Relaxed structures from a DFT study of the reaction O-H* + Sn(tBu)(NMe2)3 → O-Sn(tBu)(NMe2)2* + HNMe2 (first ligand exchange) on α-cristobalite SiO2(101) with 4.9 single silanols per nm²

They can include metastable forms and reference structures, such as a clean host or a free molecule. Learned potentials proposed many of the starting structures, and made any amorphous part.

A slab (C10H43N3O64Si32Sn), relaxed in r2SCAN+rVV10 with the first 40 atoms held:
153
Lattice="12.8567 0 0 -2.0524 12.6918 0 0 0 27.5" pbc="T T F"
H 7.08 2.814 6
H 3.353 5.987 6
H -0.375 9.16 6
H 8.755 12.333 6
H 1.73 0.184 6.474
H 10.859 3.357 6.474
H 7.132 6.53 6.474
H 3.405 9.703 6.474
O 5.86 1.102 7.332
O 2.133 4.275 7.332
O 11.262 7.448 7.332
O 7.535 10.621 7.332
Si 6.589 2.542 7.355
Si 2.862 5.715 7.355
Si -0.866 8.888 7.355
Si 8.264 12.061 7.355
Si 2.254 0.295 7.843
O 9.267 0.518 7.773
Si 11.383 3.467 7.843
O 5.539 3.691 7.773
Si 7.656 6.64 7.843
O 1.812 6.864 7.773
Si 3.929 9.813 7.843
O 10.941 10.037 7.773
O 0 2.816 7.898
O 9.129 5.989 7.898
O 5.402 9.162 7.898
O 1.675 12.335 7.898
Si 5.232 0.017 8.345
O 2.383 1.84 8.29
Si 1.505 3.19 8.345
O 11.512 5.013 8.29
Si 10.634 6.363 8.345
O 7.785 8.186 8.29
Si 6.907 9.536 8.345
O 4.058 11.358 8.29
O 7.806 2.577 8.414
O 4.078 5.75 8.414
O 0.351 8.923 8.414
O 9.481 12.096 8.414
Si 9.106 1.721 8.848
Si 10.774 11.238 8.849
O 10.407 2.678 8.863
Si 5.375 4.89 8.858
O 6.68 5.845 8.865
Si 1.65 8.071 8.866
O 2.961 9.013 8.861
O -0.776 12.188 8.865
O 5.289 0.613 9.837
O 1.552 3.83 9.823
O 10.658 6.996 9.828
O 6.935 10.161 9.829
O 8.92 1.157 10.348
O 10.505 10.671 10.336
O 5.173 4.326 10.363
O 1.454 7.581 10.399
O 0.051 2.153 11.176
O 9.138 5.358 11.219
O 1.751 11.626 11.238
Si 4.591 0.34 11.267
Si 0.869 3.552 11.251
Si 9.97 6.748 11.258
O 5.467 8.499 11.251
Si 6.247 9.922 11.261
O 3.58 1.579 11.521
O -0.14 4.769 11.579
O 8.975 7.972 11.6
O 5.243 11.14 11.581
Si 9.371 1.387 11.884
Si 5.597 4.507 11.916
Si 11.026 10.87 11.855
Si 1.871 7.79 11.957
O -0.377 10.225 12.011
O 10.84 0.785 12.159
O 7.088 3.944 12.177
O 3.35 7.191 12.211
O -1.712 12.437 12.243
Si 12.397 1.138 12.339
O 9.479 2.957 12.259
O 5.671 6.073 12.322
O 5.732 0.377 12.422
O 2.002 3.508 12.403
Si 8.636 4.326 12.371
O 11.119 6.712 12.398
Si 4.912 7.494 12.404
O 7.396 9.935 12.403
O 1.928 9.312 12.479
Si 1.109 10.74 12.47
Si 3.329 2.622 12.728
Si -0.395 5.87 12.735
Si 8.728 9.089 12.744
Si 5.033 12.251 12.749
O 8.311 0.614 12.818
O 4.566 3.67 12.844
O 9.979 10.107 12.842
O 0.841 6.902 12.853
O -0.195 1.872 13.78
O 8.891 5.033 13.826
O 1.133 11.566 13.816
O 5.194 8.2 13.857
H 3.144 0.793 14.005
H 0.72 1.811 14.095
O 3.021 1.771 14.08
H 9.803 4.973 14.142
O -0.708 5.095 14.141
H 6.117 8.172 14.15
H -0.448 4.164 14.173
H 8.698 7.427 14.24
O 8.41 8.345 14.166
H 5.102 10.546 14.157
O 4.92 11.492 14.183
H -0.159 8.249 14.763
H 11.133 9.058 14.848
H -1.553 12.113 14.816
H 11.247 7.317 15.113
H 1.489 11.033 15.118
H 3.404 9.656 15.158
C -1.111 8.277 15.296
H 1.953 8.688 15.39
H 10.285 10.937 15.661
C 10.764 11.914 15.751
H 9.971 12.664 15.845
C 2.594 9.438 15.853
H 3.52 11.901 16
N 1.821 10.668 16.112
H 1.906 1.007 16.282
C 2.673 11.742 16.668
H 2.092 12.661 16.733
C -0.939 8.449 16.798
H 3.016 9.036 16.775
H 0.906 7.27 16.903
N -1.23 11.965 16.925
C 1.353 0.61 17.146
H 9.902 9.251 17.109
H -0.576 6.373 17.203
Sn -0.021 10.382 17.239
H 10.059 7.508 17.326
H 0.524 1.3 17.35
C -0.075 7.332 17.379
C 10.559 8.47 17.497
H 3.025 11.478 17.665
H 2.018 0.62 18.012
H 0.07 7.44 18.457
H 10.652 8.603 18.578
H 2.361 9.493 18.918
N 0.668 10.728 19.118
C 1.692 9.881 19.69
H -1.056 11.799 19.653
C -0.261 11.216 20.119
H 1.284 9.017 20.24
H 2.308 10.451 20.399
H -0.729 10.404 20.699
H 0.261 11.866 20.835

A slab (C10H43N3O64Si32Sn), relaxed in r2SCAN+rVV10 with the first 40 atoms held:
153
Lattice="12.8567 0 0 -2.0524 12.6918 0 0 0 27.5" pbc="T T F"
H 7.08 2.814 6
H 3.353 5.987 6
H -0.375 9.16 6
H 8.755 12.333 6
H 1.73 0.184 6.474
H 10.859 3.357 6.474
H 7.132 6.53 6.474
H 3.405 9.703 6.474
O 5.86 1.102 7.332
O 2.133 4.275 7.332
O 11.262 7.448 7.332
O 7.535 10.621 7.332
Si 6.589 2.542 7.355
Si 2.862 5.715 7.355
Si -0.866 8.888 7.355
Si 8.264 12.061 7.355
Si 2.254 0.295 7.843
O 9.267 0.518 7.773
Si 11.383 3.467 7.843
O 5.539 3.691 7.773
Si 7.656 6.64 7.843
O 1.812 6.864 7.773
Si 3.929 9.813 7.843
O 10.941 10.037 7.773
O 0 2.816 7.898
O 9.129 5.989 7.898
O 5.402 9.162 7.898
O 1.675 12.335 7.898
Si 5.232 0.017 8.345
O 2.383 1.84 8.29
Si 1.505 3.19 8.345
O 11.512 5.013 8.29
Si 10.634 6.363 8.345
O 7.785 8.186 8.29
Si 6.907 9.536 8.345
O 4.058 11.358 8.29
O 7.806 2.577 8.414
O 4.078 5.75 8.414
O 0.351 8.923 8.414
O 9.481 12.096 8.414
Si 9.108 1.722 8.848
O 10.407 2.679 8.863
Si 5.375 4.889 8.861
O 6.679 5.845 8.864
Si 1.649 8.064 8.853
O 2.954 9.018 8.865
Si 10.779 11.239 8.85
O -0.774 12.191 8.864
O 5.229 0.63 9.842
O 1.543 3.874 9.797
O 10.661 7.002 9.826
O 6.941 10.159 9.829
O 8.932 1.156 10.349
O 10.561 10.673 10.347
O 5.179 4.327 10.368
O 1.445 7.492 10.353
O 0.114 2.161 11.152
Si 0.873 3.593 11.228
O 9.153 5.371 11.228
O 5.464 8.505 11.249
Si 4.593 0.391 11.311
Si 9.978 6.765 11.261
Si 6.258 9.921 11.264
O 1.735 11.677 11.299
O -0.178 4.774 11.566
O 8.988 7.992 11.597
O 5.253 11.144 11.57
O 3.589 1.601 11.675
Si 9.412 1.394 11.877
Si 5.632 4.517 11.915
Si 1.903 7.687 11.893
Si 11.05 10.888 11.875
O 10.89 0.805 12.133
O 3.379 7.082 12.136
O -0.35 10.24 12.098
O 9.512 2.963 12.247
O 7.114 3.925 12.159
O -1.669 12.455 12.247
Si 12.445 1.168 12.328
O 2.033 3.627 12.343
O 5.747 6.086 12.301
O 2.016 9.242 12.304
O 5.78 0.392 12.413
Si 8.658 4.325 12.37
O 11.128 6.746 12.401
Si 4.921 7.469 12.377
O 7.405 9.935 12.404
Si 1.19 10.631 12.416
Si -0.405 5.874 12.733
Si 5.08 12.259 12.739
O 8.364 0.609 12.818
Si 3.309 2.733 12.805
O 0.856 6.884 12.836
Si 8.745 9.102 12.752
O 9.991 10.13 12.841
O 4.601 3.721 12.879
O -0.147 1.93 13.748
O 8.895 5.016 13.833
O 5.105 8.177 13.842
O 1.367 11.273 13.881
H 0.785 1.94 14.036
O -0.728 5.113 14.139
O 2.809 2.108 14.199
H -0.449 4.189 14.196
H 9.805 4.972 14.158
H 6.015 8.226 14.164
O 8.443 8.362 14.173
H 4.768 10.583 14.173
O 4.992 11.52 14.179
H 8.727 7.444 14.254
H 1.998 10.864 14.565
H -1.019 12.302 14.709
H 3.189 1.431 14.857
H -0.937 9.761 14.999
H 2.716 8.317 15.192
H 1.03 8.839 15.235
H 5.504 0.118 15.35
H 10.234 12.196 15.445
H 5.349 1.867 15.545
C -1.554 12.331 15.658
C 1.964 8.84 15.793
H 10.408 9.749 15.894
C 5.164 0.899 16.028
C -1.363 9.867 15.998
N 2.426 10.212 16.038
H 0.618 0.637 16.087
H 4.425 9.583 16.057
N 3.728 0.759 16.294
H 3.37 2.798 16.648
H -1 9.049 16.625
C -1.074 11.238 16.598
H 1.818 8.256 16.713
C 3.746 10.18 16.674
H 4.161 11.181 16.768
H 5.771 0.867 16.944
Sn 1.077 11.544 16.933
C 3.288 1.843 17.178
H 2.241 1.713 17.464
H 3.726 9.72 17.67
H 10.033 11.241 17.848
C -1.74 11.366 17.966
H 3.894 1.917 18.09
H -1.571 12.345 18.42
H 1.867 9.288 18.662
H -1.394 10.604 18.669
N 1.597 11.363 18.919
C 1.589 10.007 19.434
H 3.142 0.614 19.556
H 0.607 9.702 19.836
C 1.141 12.288 19.937
H 2.314 9.903 20.254
H 0.149 12.028 20.343
H 1.842 12.289 20.784

A slab (C10H43N3O64Si32Sn), relaxed in r2SCAN+rVV10 with the first 40 atoms held:
153
Lattice="12.8567 0 0 -2.0524 12.6918 0 0 0 27.5" pbc="T T F"
H 7.08 2.814 6
H 3.353 5.987 6
H -0.375 9.16 6
H 8.755 12.333 6
H 1.73 0.184 6.474
H 10.859 3.357 6.474
H 7.132 6.53 6.474
H 3.405 9.703 6.474
O 5.86 1.102 7.332
O 2.133 4.275 7.332
O 11.262 7.448 7.332
O 7.535 10.621 7.332
Si 6.589 2.542 7.355
Si 2.862 5.715 7.355
Si -0.866 8.888 7.355
Si 8.264 12.061 7.355
Si 2.254 0.295 7.843
O 9.267 0.518 7.773
Si 11.383 3.467 7.843
O 5.539 3.691 7.773
Si 7.656 6.64 7.843
O 1.812 6.864 7.773
Si 3.929 9.813 7.843
O 10.941 10.037 7.773
O 0 2.816 7.898
O 9.129 5.989 7.898
O 5.402 9.162 7.898
O 1.675 12.335 7.898
Si 5.232 0.017 8.345
O 2.383 1.84 8.29
Si 1.505 3.19 8.345
O 11.512 5.013 8.29
Si 10.634 6.363 8.345
O 7.785 8.186 8.29
Si 6.907 9.536 8.345
O 4.058 11.358 8.29
O 7.806 2.577 8.414
O 4.078 5.75 8.414
O 0.351 8.923 8.414
O 9.481 12.096 8.414
Si 9.106 1.721 8.845
Si 10.777 11.239 8.846
O 10.407 2.677 8.863
Si 5.375 4.891 8.858
O 6.679 5.845 8.865
Si 1.648 8.069 8.86
O 2.958 9.014 8.863
O -0.773 12.189 8.864
O 5.285 0.612 9.843
O 1.567 3.839 9.817
O 10.633 6.994 9.833
O 6.937 10.155 9.832
O 8.924 1.135 10.339
O 10.538 10.674 10.337
O 5.169 4.323 10.358
O 1.43 7.553 10.378
O 0.102 2.136 11.159
Si 0.892 3.55 11.245
Si 4.623 0.328 11.284
O 9.165 5.361 11.273
Si 9.987 6.756 11.292
O 5.487 8.494 11.283
Si 6.281 9.906 11.278
O 1.798 11.601 11.259
O 3.597 1.539 11.586
O -0.138 4.743 11.58
O 5.262 11.12 11.599
O 9.003 7.979 11.668
Si 11.077 10.872 11.848
Si 9.425 1.371 11.857
Si 5.636 4.488 11.902
Si 1.909 7.706 11.92
O -0.33 10.2 12
O 10.894 0.752 12.101
O 7.116 3.88 12.111
O 3.389 7.088 12.084
O 9.528 2.935 12.223
O -1.629 12.438 12.232
Si 12.445 1.123 12.318
O 5.729 6.045 12.327
O 5.773 0.348 12.431
O 2.034 3.518 12.388
Si 8.652 4.287 12.379
O 11.169 6.716 12.395
Si 4.93 7.443 12.392
O 1.996 9.237 12.441
O 7.435 9.935 12.407
Si 1.174 10.644 12.425
Si 3.352 2.643 12.745
Si -0.372 5.844 12.744
Si 5.092 12.248 12.746
O 8.385 0.589 12.819
O 4.605 3.663 12.841
O 0.894 6.845 12.847
Si 8.783 9.124 12.798
O 10.035 10.142 12.846
O -0.196 1.862 13.763
O 1.236 11.466 13.799
O 8.804 4.9 13.873
O 5.196 8.052 13.88
H 5.024 8.991 14.017
H 3.216 0.903 14.122
H 0.699 1.798 14.127
O 3.028 1.857 14.136
O -0.675 5.072 14.147
H -0.471 4.127 14.165
H 9.701 5.068 14.186
O 4.994 11.479 14.186
O 8.644 8.514 14.292
H 7.883 7.947 14.454
H 11.274 8.981 14.823
H 1.338 11.056 14.79
H 5.666 11.718 14.828
H -1.56 12.091 14.842
H -0.025 8.144 14.887
H 11.33 7.25 15.113
H 3.325 9.786 15.202
C -1.022 8.197 15.331
H 2.023 8.651 15.568
H 10.312 10.812 15.566
C 10.719 11.81 15.736
H 9.874 12.507 15.807
H 3.18 12.088 15.867
C 2.577 9.509 15.952
N 1.681 10.649 16.168
H 1.675 1.006 16.457
C 2.439 11.821 16.627
C -0.972 8.386 16.841
H 1.769 12.67 16.766
H 3.11 9.203 16.861
H 9.839 9.155 16.984
N -1.353 11.858 16.958
H 0.882 7.249 17.109
H 10.005 7.418 17.224
C 1.117 0.52 17.275
H -0.6 6.313 17.277
Sn -0.075 10.321 17.301
C 10.475 8.388 17.43
H 0.235 1.143 17.476
C -0.139 7.285 17.494
H 2.958 11.64 17.576
H 1.746 0.529 18.167
H 10.482 8.53 18.513
H -0.092 7.396 18.581
H 2.393 9.783 18.981
N 0.527 10.724 19.206
C 1.65 9.993 19.755
H -1.344 11.499 19.753
H 1.366 9.033 20.217
C -0.493 10.984 20.203
H 2.149 10.589 20.533
H -0.866 10.068 20.691
H -0.09 11.629 20.996

A slab (C10H43N3O64Si32Sn), relaxed in r2SCAN+rVV10 with the first 40 atoms held:
153
Lattice="12.8567 0 0 -2.0524 12.6918 0 0 0 27.5" pbc="T T F"
H 7.08 2.814 6
H 3.353 5.987 6
H -0.375 9.16 6
H 8.755 12.333 6
H 1.73 0.184 6.474
H 10.859 3.357 6.474
H 7.132 6.53 6.474
H 3.405 9.703 6.474
O 5.86 1.102 7.332
O 2.133 4.275 7.332
O 11.262 7.448 7.332
O 7.535 10.621 7.332
Si 6.589 2.542 7.355
Si 2.862 5.715 7.355
Si -0.866 8.888 7.355
Si 8.264 12.061 7.355
Si 2.254 0.294 7.843
O 9.266 0.518 7.774
Si 11.383 3.467 7.843
O 5.539 3.691 7.774
Si 7.656 6.64 7.843
O 1.812 6.864 7.774
Si 3.929 9.813 7.843
O 10.942 10.037 7.774
O 0 2.816 7.898
O 9.129 5.989 7.898
O 5.402 9.162 7.898
O 1.675 12.335 7.898
Si 5.232 0.017 8.345
O 2.383 1.84 8.29
Si 1.505 3.19 8.345
O 11.512 5.013 8.29
Si 10.634 6.363 8.345
O 7.785 8.186 8.29
Si 6.907 9.536 8.345
O 4.058 11.358 8.29
O 7.806 2.577 8.414
O 4.078 5.75 8.414
O 0.351 8.923 8.414
O 9.48 12.096 8.414
Si 1.648 8.068 8.849
Si 10.778 11.24 8.848
Si 9.106 1.719 8.854
O 10.409 2.675 8.864
Si 5.376 4.891 8.855
O 6.681 5.843 8.865
O 2.954 9.017 8.866
O -0.773 12.192 8.865
O 5.264 0.643 9.824
O 1.555 3.832 9.823
O 10.68 6.986 9.829
O 6.91 10.159 9.842
O 1.416 7.515 10.35
O 10.561 10.674 10.343
O 8.93 1.154 10.358
O 5.17 4.317 10.353
O 0.151 2.098 11.197
O 9.214 5.3 11.216
Si 4.649 0.363 11.283
Si 0.898 3.533 11.257
Si 10.007 6.712 11.263
O 5.517 8.467 11.255
Si 6.298 9.888 11.318
O 1.842 11.622 11.289
O 3.591 1.548 11.608
O -0.158 4.701 11.61
O 8.999 7.919 11.602
O 5.296 11.084 11.736
Si 9.427 1.347 11.887
Si 5.655 4.502 11.888
Si 1.927 7.657 11.875
Si 11.101 10.842 11.858
O 3.395 7.012 12.028
O -0.282 10.21 11.994
O 10.911 0.749 12.105
O 7.132 3.885 12.095
Si 12.461 1.091 12.349
O 9.529 2.912 12.288
O 5.756 6.053 12.312
O -1.627 12.397 12.287
O 5.831 0.442 12.368
O 2.048 3.548 12.397
Si 8.669 4.276 12.354
O 11.16 6.688 12.4
Si 4.923 7.445 12.369
O 2.046 9.192 12.374
O 7.492 9.874 12.415
Si 1.238 10.596 12.394
Si 3.369 2.675 12.744
Si -0.373 5.833 12.747
O 4.627 3.686 12.844
O 0.892 6.836 12.82
Si 8.827 9.036 12.766
O 10.08 10.058 12.832
Si 5.069 12.263 12.834
O 8.418 0.55 12.855
O -0.173 1.814 13.803
O 8.824 4.991 13.817
O 5.104 8.175 13.782
O 1.326 11.321 13.838
H 0.741 1.794 14.12
H 9.728 5.068 14.148
H 3.323 1.001 14.195
O 3.042 1.926 14.161
H -0.452 4.164 14.219
O -0.649 5.109 14.183
H 8.424 7.397 14.202
O 8.74 8.307 14.215
O 4.687 11.75 14.296
H 4.539 8.028 14.606
H 1.801 10.913 14.608
H 2.589 6.502 14.815
H 5.152 11.19 14.979
H 1.91 8.109 15.055
C 2.45 7.302 15.551
H 6.458 8.822 15.567
H 7.483 10.229 15.733
H 4.706 5.913 15.791
N 3.758 7.771 16.009
H 3.252 12.485 16.015
C 6.711 9.64 16.238
H 1.498 12.644 16.158
H 0.115 10.729 16.308
H 1.826 6.896 16.36
N 2.212 10.684 16.355
N 5.543 10.491 16.48
C 4.543 6.67 16.568
C 2.378 12.13 16.561
H 6.661 12.243 16.741
H 0.791 9.176 16.802
H 5.523 7.021 16.893
C 0.915 10.257 16.89
Sn 3.798 9.547 17.069
H 7.154 9.242 17.164
C 5.915 11.654 17.285
H 4.047 6.173 17.413
H 5.053 12.299 17.46
H 2.451 12.415 17.621
H 0.768 10.539 17.943
H 6.353 11.382 18.257
H 2.76 7.248 19.044
H 1.605 8.571 19.244
H 5.276 7.703 19.267
C 3.695 9.214 19.251
C 2.589 8.204 19.543
H 5.865 9.355 19.494
H 2.436 10.959 19.638
C 5.043 8.67 19.716
H 4.17 11.288 19.76
C 3.396 10.539 19.945
H 2.551 8.007 20.623
H 5.022 8.527 20.805
H 3.35 10.379 21.031

A slab (C8H36N2O64Si32Sn), relaxed in r2SCAN+rVV10 with the first 40 atoms held:
143
Lattice="12.8567 0 0 -2.0524 12.6918 0 0 0 27.5" pbc="T T F"
H 7.08 2.814 6
H 3.353 5.987 6
H -0.375 9.16 6
H 8.755 12.333 6
H 1.73 0.184 6.474
H 10.859 3.357 6.474
H 7.132 6.53 6.474
H 3.405 9.703 6.474
O 5.86 1.102 7.332
O 2.133 4.275 7.332
O 11.262 7.448 7.332
O 7.535 10.621 7.332
Si 6.589 2.542 7.355
Si 2.862 5.715 7.355
Si -0.866 8.888 7.355
Si 8.264 12.061 7.355
Si 2.254 0.295 7.843
O 9.267 0.518 7.773
Si 11.383 3.467 7.843
O 5.539 3.691 7.773
Si 7.656 6.64 7.843
O 1.812 6.864 7.773
Si 3.929 9.813 7.843
O 10.941 10.037 7.773
O 0 2.816 7.898
O 9.129 5.989 7.898
O 5.402 9.162 7.898
O 1.675 12.335 7.898
Si 5.232 0.017 8.345
O 2.383 1.84 8.29
Si 1.505 3.19 8.345
O 11.512 5.013 8.29
Si 10.634 6.363 8.345
O 7.785 8.186 8.29
Si 6.907 9.536 8.345
O 4.058 11.358 8.29
O 7.806 2.577 8.414
O 4.078 5.75 8.414
O 0.351 8.923 8.414
O 9.481 12.096 8.414
Si 10.776 11.239 8.844
Si 9.109 1.721 8.852
O 10.408 2.679 8.863
Si 5.376 4.888 8.854
O 6.679 5.845 8.865
Si 1.652 8.066 8.855
O 2.954 9.019 8.864
O -0.775 12.189 8.866
O 5.244 0.648 9.837
O 1.52 3.86 9.804
O 10.673 7.002 9.825
O 6.925 10.168 9.829
O 5.179 4.288 10.344
O 10.528 10.658 10.33
O 8.951 1.153 10.356
O 1.47 7.504 10.363
O 0.129 2.147 11.223
Si 0.877 3.585 11.248
O 9.212 5.328 11.219
O 1.762 11.654 11.219
Si 4.604 0.377 11.298
Si 9.999 6.742 11.26
O 5.494 8.497 11.255
Si 6.27 9.921 11.28
O -0.168 4.766 11.605
O 8.979 7.943 11.6
O 5.26 11.122 11.635
O 3.586 1.574 11.686
Si 11.058 10.843 11.842
Si 9.424 1.362 11.892
Si 5.662 4.491 11.877
Si 1.936 7.703 11.902
O -0.335 10.191 11.994
O 7.145 3.897 12.112
O 10.904 0.771 12.158
O 5.774 6.059 12.23
O 3.408 7.098 12.162
O -1.656 12.402 12.244
O 9.534 2.93 12.278
O 2.063 3.642 12.334
O 2.022 9.257 12.33
O 5.767 0.361 12.424
Si 12.462 1.116 12.367
Si 8.683 4.295 12.357
O 11.15 6.754 12.401
Si 4.967 7.447 12.377
O 7.445 9.924 12.395
Si 1.182 10.644 12.35
Si -0.382 5.893 12.748
Si 8.765 9.066 12.747
O 8.37 0.582 12.826
Si 3.334 2.741 12.787
O 0.885 6.895 12.841
O 10.035 10.067 12.834
Si 5.069 12.24 12.801
O 4.641 3.702 12.856
O -0.11 1.794 13.825
O 8.885 5.012 13.816
O 1.291 11.394 13.754
O 5.209 8.072 13.857
H 0.833 1.862 14.064
H 6.118 8.3 14.092
O 2.843 2.165 14.21
H 9.789 4.975 14.158
O -0.709 5.172 14.175
H 8.668 7.39 14.218
O 8.474 8.335 14.176
H -0.372 4.276 14.29
O 5 11.599 14.273
H -0.62 9.321 14.538
H 4.294 10.992 14.602
H -1.469 11.788 14.736
H 3.303 1.489 14.806
H 2.228 8.6 14.904
H 5.865 0.586 15.313
H 3.776 8.23 15.647
C -0.737 9.252 15.622
Sn 1.431 11.346 15.714
H 5.286 2.188 15.797
C 2.848 8.788 15.782
H 11.093 8.911 15.804
C -1.574 11.599 15.805
N 3.152 10.22 15.894
H -0.058 8.485 15.997
H 10.278 11.187 15.961
N 3.899 0.643 16.095
C 5.283 1.123 16.06
C -0.543 10.599 16.319
H -1.53 12.559 16.324
H 2.331 8.394 16.67
H 4.942 9.924 16.93
H 5.782 1.02 17.032
H 3.178 2.352 17.072
C 3.999 10.466 17.059
H 4.24 11.525 17.142
H 2.128 0.942 17.208
C 3.17 1.264 17.2
C -0.627 10.441 17.832
H 3.55 10.126 18.004
H -1.621 10.06 18.098
H 3.613 1.04 18.18
H 0.107 9.727 18.213
H -0.49 11.389 18.357

A slab (C8H36N2O64Si32Sn), relaxed in r2SCAN+rVV10 with the first 40 atoms held:
143
Lattice="12.8567 0 0 -2.0524 12.6918 0 0 0 27.5" pbc="T T F"
H 7.08 2.814 6
H 3.353 5.987 6
H -0.375 9.16 6
H 8.755 12.333 6
H 1.73 0.184 6.474
H 10.859 3.357 6.474
H 7.132 6.53 6.474
H 3.405 9.703 6.474
O 5.86 1.102 7.332
O 2.133 4.275 7.332
O 11.262 7.448 7.332
O 7.535 10.621 7.332
Si 6.589 2.542 7.355
Si 2.862 5.715 7.355
Si -0.866 8.888 7.355
Si 8.264 12.061 7.355
Si 2.254 0.295 7.843
O 9.267 0.518 7.773
Si 11.383 3.467 7.843
O 5.539 3.691 7.773
Si 7.656 6.64 7.843
O 1.812 6.864 7.773
Si 3.929 9.813 7.843
O 10.941 10.037 7.773
O 0 2.816 7.898
O 9.129 5.989 7.898
O 5.402 9.162 7.898
O 1.675 12.335 7.898
Si 5.232 0.017 8.345
O 2.383 1.84 8.29
Si 1.505 3.19 8.345
O 11.512 5.013 8.29
Si 10.634 6.363 8.345
O 7.785 8.186 8.29
Si 6.907 9.536 8.345
O 4.058 11.358 8.29
O 7.806 2.577 8.414
O 4.078 5.75 8.414
O 0.351 8.923 8.414
O 9.481 12.096 8.414
Si 10.777 11.24 8.842
Si 9.107 1.718 8.855
O 10.406 2.678 8.863
Si 5.374 4.89 8.857
O 6.68 5.843 8.866
Si 1.651 8.066 8.853
O 2.955 9.019 8.864
O -0.774 12.19 8.865
O 5.254 0.642 9.842
O 1.521 3.867 9.8
O 10.638 6.985 9.838
O 6.97 10.168 9.822
O 10.541 10.659 10.327
O 8.944 1.133 10.352
O 5.161 4.318 10.356
O 1.458 7.508 10.359
O 0.115 2.156 11.204
Si 0.875 3.588 11.241
O 5.519 8.48 11.221
O 1.779 11.636 11.211
Si 4.621 0.358 11.304
O 9.231 5.327 11.313
Si 10.006 6.748 11.303
Si 6.305 9.9 11.256
O -0.16 4.77 11.609
O 5.27 11.093 11.573
O 3.608 1.552 11.706
O 8.995 7.954 11.666
Si 11.081 10.862 11.833
Si 9.42 1.326 11.89
Si 5.656 4.487 11.89
Si 1.952 7.694 11.89
O -0.319 10.193 11.99
O 10.91 0.747 12.14
O 7.131 3.868 12.076
O 3.432 7.09 12.103
O -1.621 12.424 12.219
Si 12.463 1.118 12.348
O 9.509 2.889 12.282
O 2.067 3.625 12.319
O 5.773 6.046 12.301
O 2.045 9.246 12.334
Si 1.199 10.631 12.347
O 5.78 0.309 12.439
Si 8.661 4.258 12.397
O 11.192 6.773 12.406
Si 4.986 7.449 12.356
O 7.445 9.911 12.4
O 8.385 0.507 12.823
Si 3.332 2.73 12.788
Si -0.356 5.894 12.759
O 0.923 6.884 12.846
Si 8.795 9.105 12.794
O 10.053 10.118 12.834
Si 5.081 12.169 12.773
O 4.637 3.691 12.866
O 1.321 11.384 13.75
O -0.122 1.801 13.806
O 5.309 8.088 13.822
O 8.758 4.88 13.894
H 5.288 9.049 13.916
H 0.819 1.875 14.051
O 2.821 2.163 14.209
H 9.638 5.105 14.217
O -0.653 5.175 14.19
O 5.019 11.387 14.186
H -0.415 4.243 14.261
O 8.67 8.49 14.289
H 7.906 7.924 14.442
H -0.612 9.331 14.511
H 4.222 11.012 14.653
H -1.482 11.786 14.728
H 3.275 1.487 14.805
H 2.348 8.631 14.872
H 5.821 0.575 15.186
C -0.733 9.249 15.593
H 5.28 2.183 15.676
H 3.861 8.299 15.71
Sn 1.409 11.356 15.711
C 2.913 8.837 15.783
H 11.101 8.893 15.763
C -1.587 11.593 15.797
N 3.166 10.28 15.914
H 10.265 11.179 15.949
C 5.285 1.123 15.959
H -0.045 8.485 15.963
N 3.906 0.646 16.079
C -0.558 10.589 16.306
H -1.541 12.55 16.321
H 2.361 8.428 16.642
H 5.842 1.035 16.9
H 4.935 10.055 17.013
H 3.219 2.366 17.064
C 3.958 10.54 17.116
C 3.232 1.28 17.211
H 4.133 11.608 17.238
H 2.196 0.945 17.281
C -0.646 10.418 17.818
H 3.491 10.15 18.032
H 11.217 10.03 18.073
H 3.73 1.076 18.168
H 0.089 9.703 18.195
H -0.516 11.362 18.352
